Relaxed structures: Pnma SrTa2O6(001) on Fm-3m CaF2(110)

1 cell of SrTa2O6(001) on 4 of CaF2(110), with [010] along [1-10]; the film is strained by +0.7% and −1.4% in the plane and +0.6% along its normal. The learned potential PET-MAD placed the film on the substrate, for up to three pairs of terminations. DFT then relaxed up to 6 Å on each side of the interface, with the rest of the substrate held and the rest of the film rigid, and the same atoms of each slab alone.

The interface (40 Ca, 80 F, 84 O, 14 Sr and 28 Ta atoms), relaxed in r2SCAN+rVV10:
246
Lattice="7.6747 0 0 0 10.8537 0 0 0 51.2" pbc="T T F"
F 0.003 1.426 6.626
F 3.84 1.426 6.626
F 0.003 4 6.634
F 3.841 4 6.634
F 0.003 6.853 6.626
F 3.84 6.853 6.626
F 0.003 9.427 6.634
F 3.841 9.427 6.634
Ca 1.921 2.713 6.814
Ca 5.759 2.713 6.814
Ca 1.921 8.14 6.814
Ca 5.759 8.14 6.814
Ca 0.001 0 8.485
Ca 3.839 0 8.485
Ca 0.001 5.427 8.485
Ca 3.839 5.427 8.485
F 1.921 1.349 8.588
F 5.758 1.349 8.588
F 1.921 4.078 8.59
F 5.758 4.078 8.59
F 1.921 6.775 8.588
F 5.758 6.775 8.588
F 1.921 9.505 8.59
F 5.758 9.505 8.59
F 0.001 1.355 10.472
F 3.839 1.355 10.472
Ca 1.919 2.713 10.508
Ca 5.757 2.713 10.508
F 0.001 4.071 10.473
F 3.839 4.071 10.473
F 0.001 6.782 10.472
F 3.839 6.782 10.472
Ca 1.919 8.14 10.508
Ca 5.757 8.14 10.508
F 0.001 9.498 10.473
F 3.839 9.498 10.473
Ca 0 0 12.402
Ca 3.837 0 12.402
F 1.919 1.357 12.402
F 5.756 1.357 12.402
F 1.919 4.07 12.402
F 5.756 4.07 12.402
Ca 0 5.427 12.402
Ca 3.837 5.427 12.402
F 1.919 6.784 12.402
F 5.756 6.784 12.402
F 1.919 9.497 12.402
F 5.756 9.497 12.402
F 0 1.357 14.32
F 3.837 1.357 14.32
Ca 1.919 2.713 14.32
Ca 5.756 2.713 14.32
F 0 4.07 14.32
F 3.837 4.07 14.32
F 0 6.784 14.32
F 3.837 6.784 14.32
Ca 1.919 8.14 14.32
Ca 5.756 8.14 14.32
F 0 9.497 14.32
F 3.837 9.497 14.32
Ca 0 0 16.239
Ca 3.837 0 16.239
F 1.919 1.357 16.239
F 5.756 1.357 16.239
F 1.919 4.07 16.239
F 5.756 4.07 16.239
Ca 0 5.427 16.239
Ca 3.837 5.427 16.239
F 1.919 6.784 16.239
F 5.756 6.784 16.239
F 1.919 9.497 16.239
F 5.756 9.497 16.239
F 0 1.357 18.158
F 3.837 1.357 18.158
Ca 1.919 2.713 18.158
Ca 5.756 2.713 18.158
F 0 4.07 18.158
F 3.837 4.07 18.158
F 0 6.784 18.158
F 3.837 6.784 18.158
Ca 1.919 8.14 18.158
Ca 5.756 8.14 18.158
F 0 9.497 18.158
F 3.837 9.497 18.158
F 1.958 1.345 20.008
F 5.679 1.348 20.043
Ca 3.822 5.426 20.045
Ca 3.842 0.032 20.117
Ca 7.663 0.015 20.066
F 1.859 4.073 20.064
Ca 0.025 5.423 20.094
F 1.955 6.819 20.106
F 5.809 6.754 20.08
F 1.944 9.502 20.096
F 5.764 9.463 20.055
F 5.764 4.068 20.151
F 7.66 1.541 21.651
F 3.647 4.213 21.95
Ca 5.846 8.087 21.916
F 3.722 1.496 21.991
Ca 1.827 2.692 21.972
F 3.949 6.809 21.977
F 0.186 6.867 22.046
Ca 2.038 8.344 22.016
Ca 5.721 2.658 22.064
F 4.099 9.451 22.137
F 7.564 9.45 22.073
F 7.652 4.223 22.186
F 1.967 10.543 22.844
F 5.826 0.666 23.129
Ca 4.027 5.431 23.795
Ca 0.06 0.009 23.887
Ca 3.878 0.148 23.886
Ca 0.359 5.637 23.941
F 0.907 2.062 23.961
F 5.944 6.808 24.037
F 2.367 7.005 24.027
F 4.713 3.356 24.071
F 2.16 4.46 24.677
F 6.788 4.406 25.182
O 2.637 9.433 25.249
O 6.037 9.467 25.189
O 0.406 7.499 25.5
O 2.898 1.355 25.796
O 5.958 1.427 25.866
O 4.254 7.299 26.017
Ta 2.294 7.635 26.131
Ta 6.211 7.643 26.115
Sr 0.581 2.838 26.163
O 0.497 10.84 26.341
Sr 4.461 3.234 26.528
Ta 2.42 10.706 26.732
Ta 6.161 10.71 26.755
O 2.114 6.044 27.167
O 6.458 6.123 27.231
O 4.322 10.399 27.291
O 6.45 8.73 27.628
O 2.133 8.72 27.652
O 2.209 3.367 27.987
O 6.537 3.383 28.018
O 4.342 5.064 28.454
O 2.032 0.491 28.565
O 6.646 0.48 28.57
Ta 2.471 5.212 28.927
Ta 6.292 5.225 28.955
O 4.361 2.03 29.086
Sr 4.329 8.622 29.117
O 0.51 5.275 29.361
Ta 2.471 2.134 29.493
Ta 6.326 2.143 29.52
Sr 0.491 9.456 29.493
O 0.522 2.248 30.016
O 2.785 6.769 30.017
O 5.896 6.774 30.031
O 2.677 3.925 30.451
O 6.008 3.925 30.469
O 2.683 9.341 30.846
O 6.006 9.341 30.847
O 5.889 1.349 31.305
O 2.801 1.35 31.306
O 0.507 7.652 31.299
Ta 2.399 7.509 31.849
Ta 6.288 7.511 31.849
Sr 0.508 4.053 31.856
O 0.507 10.658 31.921
O 4.345 7.471 32.23
Sr 4.345 3.212 32.292
Ta 2.452 10.614 32.303
Ta 6.238 10.616 32.304
O 2.05 5.917 32.84
O 6.641 5.92 32.841
O 4.344 10.473 32.855
O 2.169 8.784 33.305
O 6.521 8.785 33.305
O 2.171 3.357 33.667
O 6.519 3.357 33.665
O 2.046 0.493 34.129
O 6.641 0.493 34.129
O 4.345 5.049 34.114
O 4.345 2.039 34.739
Ta 2.454 5.187 34.667
Ta 6.238 5.189 34.666
Sr 4.344 8.644 34.68
O 0.508 5.228 35.049
Ta 2.4 2.081 35.123
Ta 6.289 2.084 35.122
Sr 0.507 9.483 35.114
O 0.508 2.228 35.672
O 2.802 6.775 35.666
O 5.887 6.778 35.665
O 2.686 3.913 36.123
O 6.004 3.914 36.122
O 2.683 9.341 36.488
O 6.006 9.341 36.488
O 5.889 1.349 36.946
O 2.801 1.35 36.948
O 0.507 7.652 36.941
Sr 0.508 4.053 37.497
Ta 2.399 7.509 37.49
Ta 6.288 7.511 37.49
O 0.507 10.658 37.562
Sr 4.345 3.212 37.934
O 4.345 7.471 37.872
Ta 2.452 10.614 37.944
Ta 6.238 10.616 37.945
O 2.05 5.917 38.481
O 6.641 5.92 38.482
O 4.344 10.473 38.496
O 2.169 8.784 38.946
O 6.521 8.785 38.947
O 2.202 3.355 39.319
O 6.487 3.356 39.318
O 2.05 0.482 39.773
O 6.639 0.482 39.772
O 4.346 5.094 39.763
Ta 2.45 5.17 40.283
Ta 6.251 5.173 40.285
Sr 4.345 8.56 40.336
O 4.346 1.986 40.412
O 0.508 5.197 40.682
Sr 0.508 9.35 40.694
Ta 2.425 2.046 40.82
Ta 6.279 2.048 40.821
O 0.508 2.276 41.257
O 2.709 6.764 41.305
O 5.98 6.766 41.303
O 2.704 3.923 41.773
O 5.986 3.923 41.773
O 2.66 9.412 42.057
O 6.032 9.412 42.056
O 2.628 1.331 42.628
O 6.061 1.331 42.628
O 0.507 7.637 42.668
Sr 0.509 4.122 42.998
Ta 2.377 7.366 43.249
Ta 6.317 7.366 43.247
O 4.344 7.218 43.305
Sr 4.346 4.63 43.447
Ta 2.492 10.465 43.546
Ta 6.199 10.466 43.544
O 0.507 10.744 43.727
O 2.173 5.704 44.008
O 6.517 5.703 44.006
O 4.344 10.71 44.17
O 2.316 8.772 44.544
O 6.371 8.772 44.541

The strained slab of Pnma SrTa2O6(001) alone (84 O, 14 Sr and 28 Ta atoms), relaxed in r2SCAN+rVV10:
126
Lattice="7.6747 0 0 0 10.8537 0 0 0 33.6" pbc="T T F"
O 2.563 9.351 7.147
O 6.153 9.351 7.146
O 0.52 7.429 7.497
O 2.701 1.543 7.706
O 6.016 1.543 7.705
O 4.357 7.364 7.952
Ta 2.372 7.655 8.131
Ta 6.342 7.655 8.131
Sr 0.521 2.605 8.246
O 0.521 0.023 8.39
Ta 2.494 10.738 8.462
Ta 6.223 10.738 8.461
Sr 4.359 3.141 8.694
O 4.358 10.476 9.049
O 2.224 5.95 9.066
O 6.491 5.951 9.066
O 2.211 8.707 9.624
O 6.504 8.707 9.624
O 2.163 3.349 9.916
O 6.554 3.349 9.915
O 2.151 0.492 10.401
O 6.565 0.494 10.4
O 4.358 5.002 10.423
Ta 2.448 5.22 10.87
Ta 6.271 5.222 10.87
O 4.359 2.065 10.997
Sr 4.358 8.748 11.012
O 0.521 5.287 11.283
Ta 2.427 2.094 11.41
Ta 6.295 2.095 11.41
Sr 0.52 9.546 11.368
O 0.521 2.167 11.914
O 2.816 6.781 11.921
O 5.9 6.782 11.92
O 2.667 3.909 12.364
O 6.049 3.909 12.364
O 2.696 9.338 12.75
O 6.019 9.338 12.751
O 2.814 1.348 13.21
O 5.902 1.347 13.209
O 0.52 7.649 13.203
Sr 0.521 4.05 13.759
Ta 2.412 7.506 13.753
Ta 6.301 7.509 13.753
O 0.52 10.655 13.824
O 4.357 7.469 14.134
Sr 4.357 3.209 14.196
Ta 2.465 10.611 14.207
Ta 6.251 10.614 14.207
O 2.063 5.914 14.744
O 6.654 5.918 14.745
O 4.357 10.471 14.758
O 2.181 8.782 15.209
O 6.533 8.783 15.209
O 2.183 3.354 15.571
O 6.532 3.355 15.569
O 2.059 0.49 16.032
O 6.654 0.49 16.033
O 4.358 5.047 16.017
O 4.358 2.037 16.643
Ta 2.467 5.184 16.571
Ta 6.251 5.187 16.57
Sr 4.357 8.642 16.584
Ta 2.413 2.079 17.027
Ta 6.302 2.082 17.026
O 0.52 5.226 16.953
Sr 0.52 9.481 17.018
O 0.521 2.225 17.576
O 2.815 6.773 17.57
O 5.9 6.775 17.569
O 2.699 3.91 18.027
O 6.017 3.911 18.026
O 2.696 9.338 18.392
O 6.019 9.338 18.392
O 0.52 7.649 18.845
O 2.814 1.348 18.852
O 5.902 1.347 18.85
Sr 0.521 4.05 19.401
Ta 2.412 7.506 19.394
Ta 6.301 7.509 19.394
O 0.52 10.655 19.466
Sr 4.357 3.209 19.837
O 4.357 7.469 19.776
Ta 2.465 10.611 19.848
Ta 6.251 10.614 19.849
O 2.063 5.914 20.385
O 6.654 5.918 20.386
O 4.357 10.471 20.4
O 2.181 8.782 20.85
O 6.533 8.783 20.851
O 2.215 3.353 21.223
O 6.5 3.353 21.222
O 2.063 0.479 21.677
O 6.652 0.48 21.676
O 4.359 5.091 21.667
Ta 2.463 5.168 22.187
Ta 6.264 5.17 22.189
Sr 4.358 8.557 22.24
O 4.358 1.983 22.316
O 0.521 5.194 22.586
Sr 0.521 9.347 22.598
Ta 2.438 2.043 22.724
Ta 6.291 2.046 22.725
O 0.52 2.273 23.161
O 2.722 6.761 23.209
O 5.993 6.763 23.207
O 2.717 3.921 23.677
O 5.999 3.921 23.677
O 2.672 9.41 23.961
O 6.045 9.409 23.96
O 2.641 1.329 24.532
O 6.074 1.328 24.532
O 0.52 7.634 24.572
Sr 0.522 4.12 24.902
O 4.357 7.215 25.209
Ta 2.389 7.363 25.153
Ta 6.33 7.363 25.151
Sr 4.359 4.627 25.351
Ta 2.504 10.463 25.45
Ta 6.212 10.463 25.448
O 0.52 10.741 25.631
O 2.186 5.701 25.912
O 6.53 5.7 25.91
O 4.357 10.708 26.074
O 2.329 8.769 26.448
O 6.384 8.769 26.445
